Relaxed structures from a DFT study of cod adsorbed on Cu(111)

They can include metastable forms and reference structures, such as a clean host or a free molecule. Learned potentials proposed many of the starting structures, and made any amorphous part.

A slab (C8Cu64H12), relaxed in rev-vdW-DF2 with the first 32 atoms held:
84
Lattice="10.2041 0 0 -5.102 8.837 0 0 0 25" pbc="T T F"
Cu 1.276 0.736 6
Cu 3.826 0.736 6
Cu 6.378 0.736 6
Cu 8.929 0.736 6
Cu 0 2.946 6
Cu 2.551 2.946 6
Cu 5.102 2.946 6
Cu 7.653 2.946 6
Cu -1.276 5.155 6
Cu 1.275 5.155 6
Cu 3.826 5.155 6
Cu 6.378 5.155 6
Cu -2.551 7.364 6
Cu 0 7.364 6
Cu 2.551 7.364 6
Cu 5.102 7.364 6
Cu 0 0 8.083
Cu 2.551 0 8.083
Cu 5.102 0 8.083
Cu 7.653 0 8.083
Cu -1.276 2.209 8.083
Cu 1.275 2.209 8.083
Cu 3.826 2.209 8.083
Cu 6.378 2.209 8.083
Cu -2.551 4.418 8.083
Cu 0 4.418 8.083
Cu 2.551 4.418 8.083
Cu 5.102 4.418 8.083
Cu -3.827 6.628 8.083
Cu -1.276 6.628 8.083
Cu 1.276 6.628 8.083
Cu 3.826 6.628 8.083
Cu 5.068 1.496 10.139
Cu -1.313 3.704 10.144
Cu 1.241 3.703 10.144
Cu 3.795 3.702 10.142
Cu 6.343 3.702 10.145
Cu -2.587 5.911 10.146
Cu -0.036 5.912 10.149
Cu 2.518 5.91 10.144
Cu 5.069 5.91 10.144
Cu -1.309 8.119 10.144
Cu 1.239 8.121 10.143
Cu -0.034 1.488 10.171
Cu 2.511 1.49 10.153
Cu 7.625 1.491 10.157
Cu -3.859 8.127 10.156
Cu 3.793 8.128 10.157
Cu 3.796 0.758 12.193
Cu 6.326 0.762 12.195
Cu -0.049 2.987 12.19
Cu 2.516 2.978 12.185
Cu 5.061 2.971 12.21
Cu 7.607 2.977 12.207
Cu -1.32 5.184 12.213
Cu 1.234 5.184 12.209
Cu 3.785 5.179 12.208
Cu 6.338 5.177 12.213
Cu -2.586 7.385 12.207
Cu -0.042 7.388 12.214
Cu 2.502 7.384 12.188
Cu 5.069 7.377 12.193
Cu 1.238 0.759 12.251
Cu 8.886 0.765 12.252
H 2.256 2.299 14.556
H 2.831 8.277 14.568
H 0.067 3.316 14.699
H 5.015 7.251 14.678
H 2.572 0.054 14.954
H 7.628 1.684 14.993
C 1.476 1.804 15.155
C 3.617 8.765 15.165
C 1.674 0.496 15.403
C 8.527 1.232 15.431
C 0.394 2.742 15.593
C 4.703 7.821 15.581
H 4.258 7.055 16.246
C -0.848 2.159 16.284
H 0.848 3.505 16.255
C -4.244 8.394 16.256
H -3.603 7.54 16.524
H -1.485 3.009 16.577
H 0.582 0.034 17.207
H -0.553 1.669 17.223

A slab (C8Cu64H12), relaxed in rev-vdW-DF2 with the first 32 atoms held:
84
Lattice="10.2041 0 0 -5.102 8.837 0 0 0 25" pbc="T T F"
Cu 1.276 0.736 6
Cu 3.826 0.736 6
Cu 6.378 0.736 6
Cu 8.929 0.736 6
Cu 0 2.946 6
Cu 2.551 2.946 6
Cu 5.102 2.946 6
Cu 7.653 2.946 6
Cu -1.276 5.155 6
Cu 1.275 5.155 6
Cu 3.826 5.155 6
Cu 6.378 5.155 6
Cu -2.551 7.364 6
Cu 0 7.364 6
Cu 2.551 7.364 6
Cu 5.102 7.364 6
Cu 0 0 8.083
Cu 2.551 0 8.083
Cu 5.102 0 8.083
Cu 7.653 0 8.083
Cu -1.276 2.209 8.083
Cu 1.275 2.209 8.083
Cu 3.826 2.209 8.083
Cu 6.378 2.209 8.083
Cu -2.551 4.418 8.083
Cu 0 4.418 8.083
Cu 2.551 4.418 8.083
Cu 5.102 4.418 8.083
Cu -3.827 6.628 8.083
Cu -1.276 6.628 8.083
Cu 1.276 6.628 8.083
Cu 3.826 6.628 8.083
Cu 2.517 1.495 10.142
Cu 5.067 1.492 10.142
Cu 1.241 3.704 10.145
Cu 3.789 3.705 10.141
Cu -2.585 5.913 10.145
Cu -0.034 5.911 10.149
Cu 2.515 5.911 10.147
Cu 5.063 5.91 10.138
Cu -3.861 8.118 10.142
Cu -1.31 8.12 10.149
Cu 1.24 8.117 10.146
Cu -0.042 1.491 10.156
Cu 7.621 1.497 10.171
Cu -1.317 3.702 10.157
Cu 6.348 3.699 10.153
Cu 3.789 8.127 10.156
Cu 6.321 0.749 12.192
Cu 1.242 0.758 12.186
Cu 3.779 0.761 12.209
Cu 8.882 0.758 12.25
Cu -0.035 2.982 12.194
Cu 2.508 2.971 12.208
Cu 5.048 2.973 12.182
Cu -1.319 5.188 12.207
Cu 1.233 5.182 12.215
Cu 3.782 5.181 12.209
Cu 6.33 5.193 12.19
Cu -2.594 7.39 12.213
Cu -0.046 7.387 12.216
Cu 2.504 7.383 12.207
Cu 5.062 7.381 12.193
Cu 7.61 2.976 12.252
H 5.861 3.264 14.546
H 0.216 0.449 14.569
H 5.917 0.849 14.69
H 0.178 2.862 14.665
H -2.465 4.536 14.938
H 3.437 8.029 15.001
C 6.651 2.782 15.143
C 9.637 0.945 15.162
C 8.55 0.2 15.433
C 7.739 3.535 15.388
C 6.285 1.399 15.584
C -0.197 2.337 15.57
H 5.397 1.473 16.241
H 0.687 2.278 16.235
C -1.262 3.218 16.241
C 7.352 0.543 16.282
H -0.775 4.171 16.503
H 1.766 8.437 16.58
H 7.662 1.03 17.218
H -1.569 2.767 17.195

A slab (C8Cu64H12), relaxed in rev-vdW-DF2 with the first 32 atoms held:
84
Lattice="10.2041 0 0 -5.102 8.837 0 0 0 25" pbc="T T F"
Cu 1.276 0.736 6
Cu 3.826 0.736 6
Cu 6.378 0.736 6
Cu 8.929 0.736 6
Cu 0 2.946 6
Cu 2.551 2.946 6
Cu 5.102 2.946 6
Cu 7.653 2.946 6
Cu -1.276 5.155 6
Cu 1.275 5.155 6
Cu 3.826 5.155 6
Cu 6.378 5.155 6
Cu -2.551 7.364 6
Cu 0 7.364 6
Cu 2.551 7.364 6
Cu 5.102 7.364 6
Cu 0 0 8.083
Cu 2.551 0 8.083
Cu 5.102 0 8.083
Cu 7.653 0 8.083
Cu -1.276 2.209 8.083
Cu 1.275 2.209 8.083
Cu 3.826 2.209 8.083
Cu 6.378 2.209 8.083
Cu -2.551 4.418 8.083
Cu 0 4.418 8.083
Cu 2.551 4.418 8.083
Cu 5.102 4.418 8.083
Cu -3.827 6.628 8.083
Cu -1.276 6.628 8.083
Cu 1.276 6.628 8.083
Cu 3.826 6.628 8.083
Cu -0.033 1.496 10.141
Cu 2.515 1.496 10.141
Cu -1.306 3.703 10.142
Cu 1.241 3.702 10.145
Cu 3.789 3.701 10.139
Cu 6.344 3.703 10.142
Cu -2.585 5.912 10.149
Cu -0.032 5.911 10.143
Cu 2.515 5.91 10.141
Cu 5.067 5.912 10.145
Cu -3.859 8.123 10.147
Cu -1.31 8.12 10.145
Cu 3.795 8.121 10.14
Cu 5.081 1.483 10.173
Cu 7.6 1.483 10.177
Cu 1.239 8.138 10.176
Cu 1.232 0.763 12.213
Cu 3.761 0.759 12.188
Cu 8.904 0.762 12.188
Cu -0.039 2.973 12.209
Cu 2.506 2.973 12.207
Cu 5.051 2.987 12.179
Cu 7.621 2.984 12.181
Cu -1.316 5.181 12.211
Cu 1.234 5.178 12.206
Cu 3.786 5.178 12.208
Cu 6.335 5.187 12.205
Cu -2.596 7.389 12.216
Cu -0.054 7.378 12.19
Cu 2.526 7.374 12.179
Cu 5.068 7.388 12.204
Cu 6.33 0.763 12.37
H 2.862 7.53 14.484
H 4.942 1.514 14.696
H 7.822 2.508 14.779
H 6.317 3.407 14.792
H 0.418 8.125 14.752
C 6.005 1.31 14.88
C 1.238 8.831 14.94
H 9.003 0.971 15.036
C 6.82 2.53 15.233
C 2.518 8.161 15.335
C 8.783 0.209 15.801
H 4.582 8.413 15.842
H 2.272 7.43 16.129
C 6.94 2.776 16.745
H 7.343 3.796 16.893
C 8.55 0.797 17.171
H 5.926 2.806 17.186
C 7.776 1.825 17.548
H 9.06 0.263 17.98
H 7.747 2.033 18.624

A slab (C8Cu64H12), relaxed in rev-vdW-DF2 with the first 32 atoms held:
84
Lattice="10.2041 0 0 -5.102 8.837 0 0 0 25" pbc="T T F"
Cu 1.276 0.736 6
Cu 3.826 0.736 6
Cu 6.378 0.736 6
Cu 8.929 0.736 6
Cu 0 2.946 6
Cu 2.551 2.946 6
Cu 5.102 2.946 6
Cu 7.653 2.946 6
Cu -1.276 5.155 6
Cu 1.275 5.155 6
Cu 3.826 5.155 6
Cu 6.378 5.155 6
Cu -2.551 7.364 6
Cu 0 7.364 6
Cu 2.551 7.364 6
Cu 5.102 7.364 6
Cu 0 0 8.083
Cu 2.551 0 8.083
Cu 5.102 0 8.083
Cu 7.653 0 8.083
Cu -1.276 2.209 8.083
Cu 1.275 2.209 8.083
Cu 3.826 2.209 8.083
Cu 6.378 2.209 8.083
Cu -2.551 4.418 8.083
Cu 0 4.418 8.083
Cu 2.551 4.418 8.083
Cu 5.102 4.418 8.083
Cu -3.827 6.628 8.083
Cu -1.276 6.628 8.083
Cu 1.276 6.628 8.083
Cu 3.826 6.628 8.083
Cu -0.033 1.494 10.142
Cu 2.517 1.494 10.148
Cu 5.066 1.495 10.146
Cu 1.244 3.703 10.145
Cu 3.793 3.704 10.147
Cu 2.517 5.911 10.146
Cu 5.067 5.911 10.144
Cu -3.864 8.121 10.142
Cu -1.309 8.123 10.143
Cu 1.245 8.119 10.14
Cu 3.792 8.118 10.142
Cu 7.618 1.5 10.153
Cu -1.315 3.705 10.171
Cu 6.347 3.699 10.158
Cu -2.58 5.907 10.158
Cu -0.039 5.908 10.157
Cu 1.235 0.759 12.209
Cu 3.783 0.763 12.214
Cu 6.328 0.754 12.193
Cu 8.89 0.751 12.185
Cu -0.026 2.965 12.194
Cu 2.513 2.97 12.214
Cu 5.052 2.968 12.208
Cu 1.242 5.179 12.206
Cu 3.783 5.18 12.214
Cu 6.323 5.183 12.198
Cu -2.595 7.4 12.187
Cu -0.037 7.397 12.192
Cu 2.51 7.387 12.209
Cu 5.059 7.39 12.209
Cu 7.607 2.971 12.25
Cu -1.312 5.178 12.252
H 8.152 1.344 14.572
H -1.677 6.671 14.566
H 0.067 2.496 14.701
H 6.407 5.525 14.718
H 6.161 2.423 14.991
H 0.318 5.594 14.974
C 8.222 2.263 15.174
C -1.742 5.753 15.17
C 7.055 2.879 15.436
C -0.573 5.138 15.427
C -0.581 2.577 15.601
C -3.139 5.441 15.61
H -0.231 1.762 16.263
C -0.305 3.927 16.283
C 6.794 4.091 16.294
H -3.481 6.255 16.278
H 0.762 3.938 16.56
H 5.73 4.081 16.58
H -0.861 3.985 17.229
H 7.358 4.034 17.235

A slab (C8Cu64H12), relaxed in rev-vdW-DF2 with the first 32 atoms held:
84
Lattice="10.2041 0 0 -5.102 8.837 0 0 0 25" pbc="T T F"
Cu 1.276 0.736 6
Cu 3.826 0.736 6
Cu 6.378 0.736 6
Cu 8.929 0.736 6
Cu 0 2.946 6
Cu 2.551 2.946 6
Cu 5.102 2.946 6
Cu 7.653 2.946 6
Cu -1.276 5.155 6
Cu 1.275 5.155 6
Cu 3.826 5.155 6
Cu 6.378 5.155 6
Cu -2.551 7.364 6
Cu 0 7.364 6
Cu 2.551 7.364 6
Cu 5.102 7.364 6
Cu 0 0 8.083
Cu 2.551 0 8.083
Cu 5.102 0 8.083
Cu 7.653 0 8.083
Cu -1.276 2.209 8.083
Cu 1.275 2.209 8.083
Cu 3.826 2.209 8.083
Cu 6.378 2.209 8.083
Cu -2.551 4.418 8.083
Cu 0 4.418 8.083
Cu 2.551 4.418 8.083
Cu 5.102 4.418 8.083
Cu -3.827 6.628 8.083
Cu -1.276 6.628 8.083
Cu 1.276 6.628 8.083
Cu 3.826 6.628 8.083
Cu -0.036 1.491 10.141
Cu 2.514 1.493 10.142
Cu 5.069 1.494 10.144
Cu 7.623 1.491 10.14
Cu 1.242 3.703 10.142
Cu 3.792 3.703 10.148
Cu 6.341 3.704 10.146
Cu 2.519 5.913 10.144
Cu 5.068 5.913 10.147
Cu -3.863 8.121 10.143
Cu 3.792 8.12 10.146
Cu -1.311 3.709 10.154
Cu -2.582 5.907 10.157
Cu -0.04 5.914 10.171
Cu -1.305 8.117 10.157
Cu 1.236 8.117 10.157
Cu 1.232 0.762 12.207
Cu 3.783 0.772 12.187
Cu 6.341 0.769 12.193
Cu 8.887 0.76 12.21
Cu -0.039 2.96 12.186
Cu 2.51 2.968 12.209
Cu 5.058 2.972 12.214
Cu 7.603 2.962 12.193
Cu 1.25 5.176 12.193
Cu 3.787 5.179 12.214
Cu 6.326 5.176 12.207
Cu -2.609 7.39 12.193
Cu 2.516 7.388 12.207
Cu 5.056 7.389 12.213
Cu -1.323 5.179 12.251
Cu -0.039 7.388 12.252
H 4.445 0.125 14.57
H -0.701 3.598 14.57
H 1.334 4.906 14.678
H -2.694 7.657 14.669
H 7.446 4.542 14.982
H 1.397 8.016 14.994
C -0.692 4.526 15.162
C -0.67 8.034 15.162
C -1.898 5.065 15.419
C 0.534 7.495 15.427
C 0.686 4.936 15.582
C -2.05 7.625 15.575
H 1.096 4.141 16.235
H -2.463 8.419 16.227
C -2.242 6.265 16.264
C 0.873 6.294 16.274
H -3.306 6.189 16.54
H 1.934 6.371 16.558
H -1.685 6.249 17.212
H 0.309 6.309 17.218
